Relaxed surfaces of Ni5O6 (C2/m)

Miller indices refer to the conventional cell with roughly a = 5.1 Å, b = 8.7 Å, c = 5.1 Å, beta = 110.6°. A slab's termination, or an adsorbate's site, needn't be the most stable one. Unless it was free, the lattice is the bulk crystal's, which may come from another functional.

A (10-1) slab (20 Ni and 24 O atoms, net moment 10 μB), relaxed in r2SCAN+U:
44
Lattice="5.7958 0 0 0 8.6527 0 0 0 20.489" pbc="T T F"
O 2.962 8.646 6.941
Ni 4.352 4.324 7.045
Ni 1.465 1.501 7.132
O 3.037 2.717 7.148
O 5.627 2.701 7.071
O 5.631 5.962 7.082
Ni 1.465 7.168 7.139
O 5.697 8.644 7.136
Ni 4.315 1.373 7.179
O 3.04 5.941 7.159
Ni 4.314 7.277 7.184
O 1.321 1.607 9.146
O 4.439 4.322 9.072
Ni 2.895 2.88 9.188
Ni 5.784 2.929 9.163
Ni 5.786 5.72 9.167
Ni 2.896 5.785 9.194
O 1.321 7.058 9.163
Ni 0.03 8.651 9.199
O 4.473 1.582 9.252
O 1.335 4.326 9.281
O 4.464 7.073 9.254
O 0.109 0 11.211
Ni 1.454 1.396 11.342
Ni 4.339 1.463 11.318
O 0.121 2.724 11.343
O 2.768 2.757 11.253
Ni 1.412 4.317 11.311
O 2.779 5.91 11.282
Ni 4.355 7.228 11.31
Ni 1.446 7.261 11.35
O 0.126 5.931 11.354
O 2.792 8.645 11.435
O 4.184 1.593 13.343
Ni 2.911 2.939 13.338
Ni 2.971 5.73 13.298
O 4.266 7.093 13.341
O 1.603 1.617 13.42
Ni 5.763 2.82 13.374
O 1.517 4.298 13.366
Ni 5.783 5.801 13.375
O 1.572 7.046 13.432
Ni 2.881 8.651 13.466
O 4.292 4.293 13.612

A (10-1) slab with H added as an adsorbate (1 H, 20 Ni and 24 O atoms, net moment 9 μB), relaxed in r2SCAN+U with the first 11 atoms held:
45
Lattice="5.7958 0 0 0 8.6527 0 0 0 20.489" pbc="T T F"
O 2.965 8.646 5.672
O 5.627 2.699 5.816
Ni 4.349 4.323 5.784
O 5.63 5.96 5.821
Ni 4.314 1.372 5.915
Ni 1.466 1.496 5.882
O 3.035 2.715 5.891
O 3.041 5.942 5.893
Ni 1.465 7.169 5.88
Ni 4.316 7.277 5.917
O 5.698 8.646 5.881
O 4.442 4.325 7.809
O 1.316 1.601 7.902
Ni 2.894 2.879 7.938
Ni 5.782 2.933 7.904
Ni 5.788 5.721 7.908
Ni 2.896 5.784 7.929
O 1.318 7.06 7.897
Ni 0.014 8.646 7.939
O 4.471 1.586 7.995
O 1.335 4.324 8.028
O 4.465 7.071 7.988
Ni 1.435 1.386 10.033
O 2.74 2.735 10
O 2.792 5.911 10.001
Ni 4.358 7.201 10.043
O 0.103 8.641 9.955
Ni 4.335 1.477 10.071
O 0.116 2.743 10.081
Ni 1.441 4.33 10.054
O 0.148 5.939 10.095
Ni 1.468 7.261 10.081
O 2.806 0.004 10.161
O 4.235 1.616 12.115
Ni 5.705 2.981 12.057
O 1.522 4.368 12.13
Ni 2.949 5.734 12.081
Ni 0.019 5.85 12.133
O 4.239 7.077 12.09
O 1.411 1.459 12.217
Ni 2.931 2.991 12.171
O 1.649 7.082 12.168
Ni 3.008 8.651 12.171
O 4.324 4.417 12.371
H 0.764 0.837 12.586

A (10-1) slab with H added as an adsorbate (1 H, 20 Ni and 24 O atoms, net moment 7 μB), relaxed in r2SCAN+U with the first 11 atoms held:
45
Lattice="5.7958 0 0 0 8.6527 0 0 0 20.489" pbc="T T F"
O 2.965 8.646 5.672
O 5.627 2.699 5.816
Ni 4.349 4.323 5.784
O 5.63 5.96 5.821
Ni 4.314 1.372 5.915
Ni 1.466 1.496 5.882
O 3.035 2.715 5.891
O 3.041 5.942 5.893
Ni 1.465 7.169 5.88
Ni 4.316 7.277 5.917
O 5.698 8.646 5.881
O 4.442 4.322 7.811
O 1.316 1.609 7.894
Ni 2.893 2.883 7.933
Ni 5.782 2.932 7.905
Ni 5.783 5.721 7.908
Ni 2.896 5.779 7.934
O 1.318 7.054 7.9
Ni 0.021 8.649 7.937
O 4.473 1.587 7.992
O 1.327 4.325 8.042
O 4.463 7.073 7.99
O 0.114 8.64 9.936
O 2.767 2.76 9.995
O 2.785 5.896 10.012
Ni 1.453 1.389 10.066
Ni 4.35 1.451 10.06
O 0.118 2.733 10.11
Ni 1.401 4.329 10.069
O 0.119 5.941 10.107
Ni 4.342 7.218 10.052
Ni 1.46 7.261 10.061
O 2.809 8.648 10.143
Ni 2.884 2.902 12.031
O 4.263 1.54 12.08
Ni 0.035 2.712 12.126
Ni 2.88 5.75 12.076
Ni 0.025 5.954 12.133
O 4.189 7.1 12.111
Ni 2.911 0.032 12.185
O 1.552 1.497 12.152
O 1.471 4.376 12.151
O 1.61 7.115 12.165
O 4.393 4.379 12.538
H 4.341 4.35 13.503

A (10-1) slab with H added as an adsorbate (1 H, 20 Ni and 24 O atoms, net moment 7 μB), relaxed in r2SCAN+U with the first 11 atoms held:
45
Lattice="5.7958 0 0 0 8.6527 0 0 0 20.489" pbc="T T F"
O 2.965 8.646 5.672
O 5.627 2.699 5.816
Ni 4.349 4.323 5.784
O 5.63 5.96 5.821
Ni 4.314 1.372 5.915
Ni 1.466 1.496 5.882
O 3.035 2.715 5.891
O 3.041 5.942 5.893
Ni 1.465 7.169 5.88
Ni 4.316 7.277 5.917
O 5.698 8.646 5.881
O 4.44 4.32 7.809
O 1.33 1.602 7.91
Ni 2.897 2.887 7.933
Ni 5.785 2.931 7.907
Ni 5.782 5.72 7.905
Ni 2.889 5.791 7.912
O 1.301 7.066 7.888
Ni 0.013 8.648 7.946
O 4.467 1.583 7.999
O 1.332 4.318 8.042
O 4.468 7.075 7.989
O 2.767 5.903 9.906
O 2.791 2.759 10.03
O 0.111 8.635 9.963
Ni 1.465 1.379 10.057
Ni 4.352 1.441 10.056
O 0.126 2.725 10.114
Ni 1.439 4.328 10.074
O 0.126 5.91 10.106
Ni 1.463 7.241 10.057
Ni 4.329 7.17 10.069
O 2.819 8.633 10.158
O 4.194 1.59 12.12
Ni 0.029 2.739 12.11
Ni 2.876 2.885 12.091
Ni 0.022 5.94 12.115
O 4.219 7.052 12.123
O 1.613 1.559 12.184
O 1.518 4.262 12.165
Ni 2.878 5.726 12.212
O 1.584 7.077 12.151
Ni 2.912 8.601 12.188
O 4.311 4.283 12.54
H 4.317 4.268 13.508

A (10-1) slab with H added as an adsorbate (1 H, 20 Ni and 24 O atoms, net moment 11 μB), relaxed in r2SCAN+U with the first 11 atoms held:
45
Lattice="5.7958 0 0 0 8.6527 0 0 0 20.489" pbc="T T F"
O 2.965 8.646 5.672
O 5.627 2.699 5.816
Ni 4.349 4.323 5.784
O 5.63 5.96 5.821
Ni 4.314 1.372 5.915
Ni 1.466 1.496 5.882
O 3.035 2.715 5.891
O 3.041 5.942 5.893
Ni 1.465 7.169 5.88
Ni 4.316 7.277 5.917
O 5.698 8.646 5.881
O 4.441 4.318 7.788
O 1.309 1.58 7.926
Ni 2.894 2.887 7.928
Ni 5.785 2.932 7.908
Ni 5.777 5.725 7.928
Ni 2.897 5.775 7.933
O 1.293 7.076 7.915
Ni 0.008 8.649 7.916
O 4.486 1.572 7.996
O 1.325 4.326 8.003
O 4.469 7.099 7.99
O 2.785 2.834 9.979
Ni 1.415 4.35 10.033
O 2.854 5.788 9.966
Ni 4.3 7.146 10.038
Ni 1.492 1.445 10.086
Ni 4.324 1.541 10.062
O 0.133 2.774 10.092
O 0.056 5.866 10.063
Ni 1.505 7.224 10.052
O 2.877 0.073 10.173
O 0.029 0.05 10.278
H 5.793 0 11.252
O 4.215 1.657 12.123
Ni 5.774 2.897 12.109
Ni 2.923 2.98 12.086
O 1.546 4.344 12.121
Ni 2.934 5.713 12.066
Ni 5.783 5.823 12.066
O 1.612 7.042 12.12
O 4.216 7.065 12.088
Ni 2.906 0.021 12.182
O 1.609 1.658 12.16
O 4.27 4.333 12.356

A (10-1) slab with H added as an adsorbate (1 H, 20 Ni and 24 O atoms, net moment 9 μB), relaxed in r2SCAN+U with the first 11 atoms held:
45
Lattice="5.7958 0 0 0 8.6527 0 0 0 20.489" pbc="T T F"
O 2.965 8.646 5.672
O 5.627 2.699 5.816
Ni 4.349 4.323 5.784
O 5.63 5.96 5.821
Ni 4.314 1.372 5.915
Ni 1.466 1.496 5.882
O 3.035 2.715 5.891
O 3.041 5.942 5.893
Ni 1.465 7.169 5.88
Ni 4.316 7.277 5.917
O 5.698 8.646 5.881
O 4.44 4.324 7.811
O 1.319 1.605 7.895
Ni 2.893 2.883 7.928
Ni 5.782 2.931 7.91
Ni 5.786 5.721 7.905
Ni 2.894 5.787 7.942
O 1.315 7.057 7.898
Ni 0.024 8.65 7.94
O 4.467 1.583 7.992
O 1.337 4.327 8.034
O 4.461 7.074 7.988
O 0.098 0 9.955
O 2.76 2.754 9.998
O 2.798 5.93 10.041
Ni 4.354 7.233 10.024
Ni 1.442 1.399 10.065
Ni 4.329 1.463 10.057
O 0.109 2.727 10.077
Ni 1.424 4.319 10.054
O 0.123 5.931 10.092
Ni 1.448 7.255 10.108
O 2.788 8.64 10.176
O 4.162 1.569 12.092
Ni 5.736 2.821 12.114
Ni 2.9 2.933 12.088
O 1.481 4.256 12.109
Ni 0.01 5.699 12.095
Ni 2.918 5.69 12.099
O 4.395 7.265 12.138
Ni 2.764 0.015 12.199
O 1.567 1.619 12.16
O 1.521 7.072 12.19
O 4.303 4.281 12.38
H 5.087 7.885 12.421

A (10-1) slab with H added as an adsorbate (1 H, 20 Ni and 24 O atoms, net moment 7 μB), relaxed in r2SCAN+U with the first 11 atoms held:
45
Lattice="5.7958 0 0 0 8.6527 0 0 0 20.489" pbc="T T F"
O 2.965 8.646 5.672
O 5.627 2.699 5.816
Ni 4.349 4.323 5.784
O 5.63 5.96 5.821
Ni 4.314 1.372 5.915
Ni 1.466 1.496 5.882
O 3.035 2.715 5.891
O 3.041 5.942 5.893
Ni 1.465 7.169 5.88
Ni 4.316 7.277 5.917
O 5.698 8.646 5.881
O 4.439 4.323 7.81
O 1.321 1.605 7.908
Ni 2.895 2.883 7.939
Ni 5.782 2.933 7.909
Ni 5.787 5.721 7.907
Ni 2.895 5.786 7.931
O 1.317 7.06 7.892
Ni 0.015 8.647 7.935
O 4.47 1.588 7.995
O 1.335 4.321 8.032
O 4.465 7.073 7.984
O 0.102 8.634 9.947
Ni 1.432 1.379 10.043
O 2.746 2.736 10.041
O 2.789 5.907 9.995
Ni 4.352 7.2 10.04
Ni 4.342 1.459 10.071
O 0.114 2.737 10.083
Ni 1.423 4.331 10.053
O 0.142 5.94 10.083
Ni 1.466 7.257 10.076
O 2.805 8.651 10.156
O 4.264 1.567 12.105
Ni 2.944 2.99 12.085
Ni 5.701 2.967 12.069
O 1.492 4.373 12.118
Ni 2.941 5.726 12.081
Ni 0.014 5.859 12.125
O 4.229 7.074 12.083
O 1.39 1.426 12.213
O 1.64 7.079 12.159
Ni 2.999 8.644 12.175
O 4.337 4.423 12.375
H 0.714 0.802 12.521

A (10-1) slab (20 Ni and 24 O atoms, net moment 8 μB), relaxed in r2SCAN+U with the first 11 atoms held:
44
Lattice="5.7958 0 0 0 8.6527 0 0 0 20.489" pbc="T T F"
O 2.965 8.646 5.672
O 5.627 2.699 5.816
Ni 4.349 4.323 5.784
O 5.63 5.96 5.821
Ni 4.314 1.372 5.915
Ni 1.466 1.496 5.882
O 3.035 2.715 5.891
O 3.041 5.942 5.893
Ni 1.465 7.169 5.88
Ni 4.316 7.277 5.917
O 5.698 8.646 5.881
O 4.44 4.322 7.809
O 1.319 1.604 7.897
Ni 2.894 2.879 7.928
Ni 5.783 2.93 7.904
Ni 5.784 5.722 7.905
Ni 2.894 5.788 7.93
O 1.314 7.06 7.896
Ni 0.022 8.649 7.948
O 4.471 1.582 7.995
O 1.33 4.323 8.022
O 4.464 7.075 7.992
O 2.77 2.754 9.996
Ni 1.423 4.322 10.039
O 2.775 5.906 9.992
O 0.111 8.647 9.966
Ni 1.455 1.394 10.078
Ni 4.344 1.461 10.058
O 0.124 2.728 10.09
O 0.13 5.931 10.09
Ni 4.343 7.205 10.058
Ni 1.455 7.255 10.084
O 2.799 8.646 10.178
O 4.2 1.614 12.092
Ni 5.772 2.843 12.104
Ni 2.92 2.949 12.073
O 1.542 4.321 12.106
Ni 2.926 5.697 12.072
Ni 5.775 5.824 12.105
O 4.198 7.044 12.099
O 1.609 1.635 12.17
O 1.607 7.02 12.166
Ni 2.889 8.65 12.203
O 4.276 4.317 12.314

A (10-1) slab with H2O added as an adsorbate (2 H, 40 Ni and 49 O atoms, net moment 16 μB), relaxed in r2SCAN+U with the first 22 atoms held:
91
Lattice="5.7958 8.6527 0 -5.7958 8.6527 0 0 0 20.489" pbc="T T F"
O -2.825 8.648 5.675
O 2.971 8.648 5.675
O -0.163 2.693 5.82
Ni -1.441 4.323 5.785
O -0.163 5.963 5.82
O -0.163 11.345 5.82
Ni -1.441 12.975 5.785
O -0.163 14.616 5.82
O -2.753 5.944 5.897
O 3.043 5.944 5.896
Ni -4.326 7.169 5.884
Ni 1.47 7.169 5.884
Ni -1.475 7.277 5.916
Ni 4.321 7.277 5.916
O -0.097 8.649 5.881
O 5.699 8.649 5.881
Ni -1.478 10.026 5.915
Ni 4.318 10.026 5.916
Ni -4.327 10.144 5.885
Ni 1.468 10.144 5.886
O -2.754 11.367 5.893
O 3.041 11.367 5.894
O -1.352 4.322 7.809
O -1.352 12.974 7.809
Ni -0.01 2.927 7.906
Ni -0.008 5.723 7.907
Ni -2.897 5.785 7.929
Ni 2.899 5.786 7.93
O -4.476 7.058 7.898
O 1.321 7.057 7.897
Ni -5.775 8.649 7.949
O -4.476 10.256 7.899
O 1.321 10.257 7.897
Ni -2.897 11.532 7.928
Ni 2.899 11.53 7.932
Ni -0.008 11.58 7.904
Ni -0.009 14.376 7.908
O 1.334 4.322 8.017
O -1.325 7.078 7.994
O 4.468 7.079 7.997
Ni 0.027 8.649 7.95
O -1.324 10.234 7.995
O 4.47 10.232 7.999
O 1.336 12.975 8.019
Ni 1.428 4.324 10.033
O -3.022 5.91 9.992
O 2.776 5.907 9.993
O 0.116 8.649 9.969
O -5.682 8.65 9.969
O -3.02 11.402 9.993
O 2.783 11.403 9.997
Ni 1.429 12.974 10.034
O 0.129 2.731 10.083
O 0.129 5.929 10.086
Ni -1.448 7.208 10.055
Ni 4.344 7.209 10.067
Ni -4.338 7.256 10.079
Ni 1.459 7.254 10.09
Ni -4.338 10.049 10.076
Ni 1.461 10.049 10.092
Ni -1.446 10.11 10.055
Ni 4.347 10.107 10.07
O 0.132 11.384 10.087
O 0.13 14.584 10.08
O -2.997 8.649 10.175
O 2.795 8.648 10.215
Ni -0.011 2.872 12.088
O 1.547 4.313 12.103
Ni -2.87 5.71 12.072
Ni 2.925 5.686 12.069
Ni -0.023 5.822 12.101
O -1.595 7.049 12.093
O 4.218 7.013 12.106
O -1.593 10.264 12.09
O 4.222 10.306 12.119
Ni -0.022 11.494 12.103
Ni -2.871 11.596 12.07
Ni 2.924 11.623 12.07
O 1.546 12.986 12.103
Ni -0.014 14.45 12.086
O -4.191 7.024 12.168
O 1.602 6.997 12.165
Ni -2.905 8.651 12.197
O -4.188 10.288 12.169
O 1.608 10.312 12.16
O -1.523 4.34 12.321
Ni 2.869 8.644 12.274
O -1.522 12.963 12.317
H 4.082 9.474 14.057
H 4.01 7.973 14.324
O 3.463 8.769 14.31

A (10-1) slab with H2O added as an adsorbate (2 H, 40 Ni and 49 O atoms, net moment 14 μB), relaxed in r2SCAN+U with the first 22 atoms held:
91
Lattice="5.7958 8.6527 0 -5.7958 8.6527 0 0 0 20.489" pbc="T T F"
O -2.825 8.648 5.675
O 2.971 8.648 5.675
O -0.163 2.693 5.82
Ni -1.441 4.323 5.785
O -0.163 5.963 5.82
O -0.163 11.345 5.82
Ni -1.441 12.975 5.785
O -0.163 14.616 5.82
O -2.753 5.944 5.897
O 3.043 5.944 5.896
Ni -4.326 7.169 5.884
Ni 1.47 7.169 5.884
Ni -1.475 7.277 5.916
Ni 4.321 7.277 5.916
O -0.097 8.649 5.881
O 5.699 8.649 5.881
Ni -1.478 10.026 5.915
Ni 4.318 10.026 5.916
Ni -4.327 10.144 5.885
Ni 1.468 10.144 5.886
O -2.754 11.367 5.893
O 3.041 11.367 5.894
O -1.352 4.323 7.81
O -1.352 12.973 7.809
Ni -0.011 2.926 7.907
Ni -0.008 5.723 7.908
Ni -2.896 5.787 7.928
Ni 2.9 5.785 7.931
O -4.474 7.059 7.898
O 1.321 7.056 7.897
Ni -5.772 8.648 7.95
Ni 0.024 8.65 7.95
O -4.477 10.254 7.899
O 1.32 10.259 7.897
Ni -2.898 11.529 7.93
Ni 2.899 11.532 7.929
Ni -0.009 11.581 7.904
Ni -0.008 14.376 7.908
O 1.334 4.32 8.021
O -1.326 7.079 7.993
O 4.47 7.079 7.999
O -1.326 10.232 7.995
O 4.469 10.232 7.998
O 1.335 12.978 8.016
Ni 1.428 4.323 10.035
O -3.02 5.911 9.994
O 2.781 5.909 9.993
O -5.679 8.647 9.971
O 0.116 8.649 9.969
O -3.022 11.4 9.994
O 2.779 11.406 9.993
Ni 1.429 12.975 10.03
O 0.127 2.727 10.085
O 0.128 5.93 10.083
Ni -1.446 7.208 10.055
Ni 4.349 7.209 10.072
Ni -4.336 7.255 10.08
Ni 1.461 7.254 10.09
Ni -4.34 10.047 10.081
Ni -1.447 10.111 10.056
Ni 1.459 10.051 10.091
Ni 4.342 10.104 10.065
O 0.128 11.388 10.085
O 0.135 14.582 10.081
O -2.996 8.648 10.18
O 2.795 8.651 10.216
Ni -0.019 2.859 12.089
O 1.549 4.322 12.1
Ni -2.868 5.709 12.074
Ni 2.933 5.686 12.067
Ni -0.025 5.818 12.101
O -1.592 7.044 12.097
O 4.233 7.004 12.111
O -1.592 10.264 12.092
O 4.208 10.295 12.107
Ni -0.023 11.49 12.101
Ni -2.874 11.596 12.072
Ni 2.925 11.626 12.064
O 1.546 12.989 12.106
Ni -0.004 14.437 12.087
O -4.187 7.02 12.172
O 1.615 7 12.156
Ni -2.904 8.653 12.202
O -4.195 10.286 12.173
O 1.607 10.315 12.156
O -1.515 4.34 12.318
Ni 2.866 8.65 12.263
O -1.522 12.966 12.315
H 4.09 7.864 14.057
H 4.06 9.384 14.163
O 3.494 8.602 14.261

A (10-1) slab with H2O added as an adsorbate (2 H, 40 Ni and 49 O atoms, net moment 16 μB), relaxed in r2SCAN+U with the first 22 atoms held:
91
Lattice="5.7958 8.6527 0 -5.7958 8.6527 0 0 0 20.489" pbc="T T F"
O -2.825 8.648 5.675
O 2.971 8.648 5.675
O -0.163 2.693 5.82
Ni -1.441 4.323 5.785
O -0.163 5.963 5.82
O -0.163 11.345 5.82
Ni -1.441 12.975 5.785
O -0.163 14.616 5.82
O -2.753 5.944 5.897
O 3.043 5.944 5.896
Ni -4.326 7.169 5.884
Ni 1.47 7.169 5.884
Ni -1.475 7.277 5.916
Ni 4.321 7.277 5.916
O -0.097 8.649 5.881
O 5.699 8.649 5.881
Ni -1.478 10.026 5.915
Ni 4.318 10.026 5.916
Ni -4.327 10.144 5.885
Ni 1.468 10.144 5.886
O -2.754 11.367 5.893
O 3.041 11.367 5.894
O -1.352 4.322 7.809
O -1.352 12.974 7.809
Ni -0.01 2.927 7.905
Ni -0.007 5.723 7.907
Ni -2.897 5.785 7.928
Ni 2.9 5.787 7.931
O -4.476 7.058 7.897
O 1.322 7.057 7.896
Ni -5.775 8.649 7.949
O -4.476 10.256 7.898
O 1.321 10.257 7.898
Ni -2.897 11.531 7.928
Ni 2.899 11.529 7.93
Ni -0.008 11.58 7.904
Ni -0.01 14.376 7.908
O 1.335 4.323 8.017
O -1.325 7.078 7.994
O 4.468 7.079 7.997
Ni 0.028 8.649 7.951
O -1.324 10.233 7.995
O 4.469 10.232 7.998
O 1.335 12.975 8.018
Ni 1.43 4.324 10.032
O -3.022 5.91 9.991
O 2.779 5.909 9.995
O -5.683 8.649 9.969
O 0.118 8.649 9.97
O -3.02 11.401 9.992
O 2.781 11.403 9.995
Ni 1.429 12.974 10.033
O 0.13 2.731 10.081
O 0.131 5.93 10.086
Ni -1.447 7.207 10.054
Ni 4.345 7.209 10.071
Ni -4.339 7.255 10.079
Ni 1.461 7.254 10.093
Ni -4.339 10.048 10.076
Ni 1.461 10.048 10.093
Ni -1.446 10.109 10.055
Ni 4.346 10.108 10.069
O 0.132 11.383 10.088
O 0.13 14.583 10.079
O -2.997 8.648 10.175
O 2.796 8.648 10.218
Ni -0.011 2.87 12.087
O 1.547 4.313 12.1
Ni -2.869 5.71 12.07
Ni 2.927 5.683 12.069
Ni -0.022 5.822 12.101
O -1.594 7.049 12.091
O 4.225 7.005 12.116
O -1.595 10.262 12.089
O 4.223 10.306 12.111
Ni -0.022 11.491 12.104
Ni -2.872 11.593 12.069
Ni 2.926 11.621 12.067
O 1.547 12.985 12.101
Ni -0.01 14.442 12.084
O -4.19 7.023 12.167
O 1.605 6.996 12.166
Ni -2.905 8.649 12.197
O -4.19 10.286 12.168
O 1.608 10.313 12.165
O -1.523 4.341 12.316
Ni 2.865 8.648 12.276
O -1.523 12.957 12.316
H 4.088 7.894 14.141
H 4.081 9.416 14.151
O 3.501 8.651 14.289

A (10-1) slab with NH3 added as an adsorbate (3 H, 1 N, 40 Ni and 48 O atoms, net moment 16 μB), relaxed in r2SCAN+U with the first 22 atoms held:
92
Lattice="5.7958 8.6527 0 -5.7958 8.6527 0 0 0 20.489" pbc="T T F"
O -2.825 8.648 5.675
O 2.971 8.648 5.675
O -0.163 2.693 5.82
Ni -1.441 4.323 5.785
O -0.163 5.963 5.82
O -0.163 11.345 5.82
Ni -1.441 12.975 5.785
O -0.163 14.616 5.82
O -2.753 5.944 5.897
O 3.043 5.944 5.896
Ni -4.326 7.169 5.884
Ni 1.47 7.169 5.884
Ni -1.475 7.277 5.916
Ni 4.321 7.277 5.916
O -0.097 8.649 5.881
O 5.699 8.649 5.881
Ni -1.478 10.026 5.915
Ni 4.318 10.026 5.916
Ni -4.327 10.144 5.885
Ni 1.468 10.144 5.886
O -2.754 11.367 5.893
O 3.041 11.367 5.894
O -1.351 4.321 7.811
O -1.352 12.975 7.808
Ni -0.009 2.93 7.908
Ni -0.008 5.719 7.909
Ni -2.898 5.785 7.928
Ni 2.899 5.781 7.93
O -4.477 7.058 7.896
O 1.321 7.052 7.898
Ni 0.025 8.646 7.946
O -4.479 10.262 7.904
O 1.322 10.256 7.897
Ni -2.898 11.531 7.933
Ni 2.901 11.531 7.93
Ni -0.008 11.581 7.902
Ni -0.009 14.376 7.905
O 1.331 4.316 8.031
O -1.325 7.075 7.993
O 4.47 7.078 7.994
Ni -5.771 8.652 7.951
O -1.324 10.234 7.992
O 4.476 10.239 8.002
O 1.335 12.977 8.016
O -3.024 5.909 9.989
O 2.775 5.902 9.989
O -5.678 8.648 9.97
O 0.118 8.644 9.962
Ni -1.441 10.108 10.049
O -3.013 11.401 9.998
O 2.778 11.403 9.993
Ni 1.426 12.977 10.033
Ni 1.421 4.309 10.054
O 0.129 5.922 10.085
Ni -1.447 7.199 10.054
Ni 1.459 7.248 10.079
Ni 4.347 7.208 10.055
Ni -4.336 7.256 10.079
Ni -4.333 10.046 10.095
Ni 1.46 10.046 10.072
Ni 4.357 10.117 10.069
O 0.134 11.384 10.078
O 0.129 14.586 10.083
O 0.136 2.721 10.154
O -2.986 8.644 10.163
O 2.799 8.643 10.169
O 1.584 4.327 12.12
Ni -2.879 5.702 12.07
Ni 2.937 5.698 12.068
Ni -0.022 5.795 12.088
O -1.589 7.031 12.096
O 4.205 7.046 12.095
O 4.181 10.248 12.09
O -1.562 10.269 12.084
Ni -0.009 11.506 12.091
Ni -2.845 11.594 12.063
Ni 2.922 11.602 12.061
O 1.539 12.978 12.103
Ni -0.018 14.475 12.092
Ni 0.007 2.799 12.239
O -4.188 7.027 12.166
O 1.611 7.008 12.17
Ni -2.874 8.638 12.186
Ni 2.877 8.645 12.19
O -4.127 10.252 12.168
O 1.606 10.291 12.164
O -1.559 4.346 12.331
O -1.507 12.979 12.324
N 0.004 2.743 14.311
H 0.06 1.761 14.559
H -0.853 3.125 14.693
H 0.787 3.225 14.735

A (10-1) slab with NH3 added as an adsorbate (3 H, 1 N, 40 Ni and 48 O atoms, net moment 16 μB), relaxed in r2SCAN+U with the first 22 atoms held:
92
Lattice="5.7958 8.6527 0 -5.7958 8.6527 0 0 0 20.489" pbc="T T F"
O -2.825 8.648 5.675
O 2.971 8.648 5.675
O -0.163 2.693 5.82
Ni -1.441 4.323 5.785
O -0.163 5.963 5.82
O -0.163 11.345 5.82
Ni -1.441 12.975 5.785
O -0.163 14.616 5.82
O -2.753 5.944 5.897
O 3.043 5.944 5.896
Ni -4.326 7.169 5.884
Ni 1.47 7.169 5.884
Ni -1.475 7.277 5.916
Ni 4.321 7.277 5.916
O -0.097 8.649 5.881
O 5.699 8.649 5.881
Ni -1.478 10.026 5.915
Ni 4.318 10.026 5.916
Ni -4.327 10.144 5.885
Ni 1.468 10.144 5.886
O -2.754 11.367 5.893
O 3.041 11.367 5.894
O -1.354 4.322 7.811
O -1.35 12.972 7.808
Ni -0.009 2.926 7.906
Ni -0.011 5.721 7.909
Ni -2.896 5.782 7.94
Ni 2.896 5.783 7.93
O -4.469 7.064 7.918
O 1.318 7.053 7.895
Ni 0.026 8.646 7.944
Ni -5.78 8.653 7.944
O -4.475 10.254 7.899
O 1.323 10.257 7.893
Ni -2.898 11.533 7.927
Ni 2.899 11.532 7.932
Ni -0.005 11.58 7.904
Ni -0.008 14.374 7.914
O 1.331 4.32 8.02
O -1.331 7.076 7.999
O 4.469 7.075 7.993
O -1.325 10.231 7.987
O 4.47 10.235 7.994
O 1.34 12.979 8.027
Ni 1.417 4.318 10.04
O -3.049 5.932 10.036
O 2.765 5.898 9.989
O -5.692 8.654 9.96
O 0.121 8.652 9.953
Ni -1.438 10.116 10.034
O -3.014 11.406 9.983
O 2.785 11.397 9.995
O 0.134 2.722 10.093
O 0.121 5.923 10.089
Ni -1.445 7.209 10.066
Ni 1.451 7.247 10.084
Ni 4.335 7.201 10.06
Ni -4.358 7.276 10.05
Ni -4.336 10.048 10.089
Ni 1.468 10.041 10.071
Ni 4.348 10.107 10.059
O 0.138 11.376 10.073
Ni 1.434 12.968 10.053
O 0.122 14.586 10.077
O 2.803 8.632 10.169
O -2.996 8.651 10.249
Ni -2.866 11.602 12.048
Ni -0.015 2.83 12.12
O 1.542 4.304 12.106
Ni -2.843 5.678 12.094
Ni 2.898 5.69 12.075
Ni -0.039 5.816 12.111
O 4.189 7.016 12.097
O -1.547 7.131 12.067
O 4.215 10.23 12.085
O -1.558 10.301 12.057
Ni 0.02 11.469 12.101
Ni 2.939 11.577 12.083
O 1.482 12.896 12.113
Ni -0.099 14.347 12.063
O 1.591 7.014 12.165
Ni 2.89 8.628 12.197
Ni -2.76 8.696 12.242
O 1.632 10.247 12.158
O -4.151 10.268 12.153
O -4.388 7.016 12.278
O -1.554 12.965 12.312
O -1.447 4.246 12.366
H -4.559 7.557 13.063
N -2.768 8.62 14.119
H -1.874 8.22 14.403
H -2.762 9.57 14.489
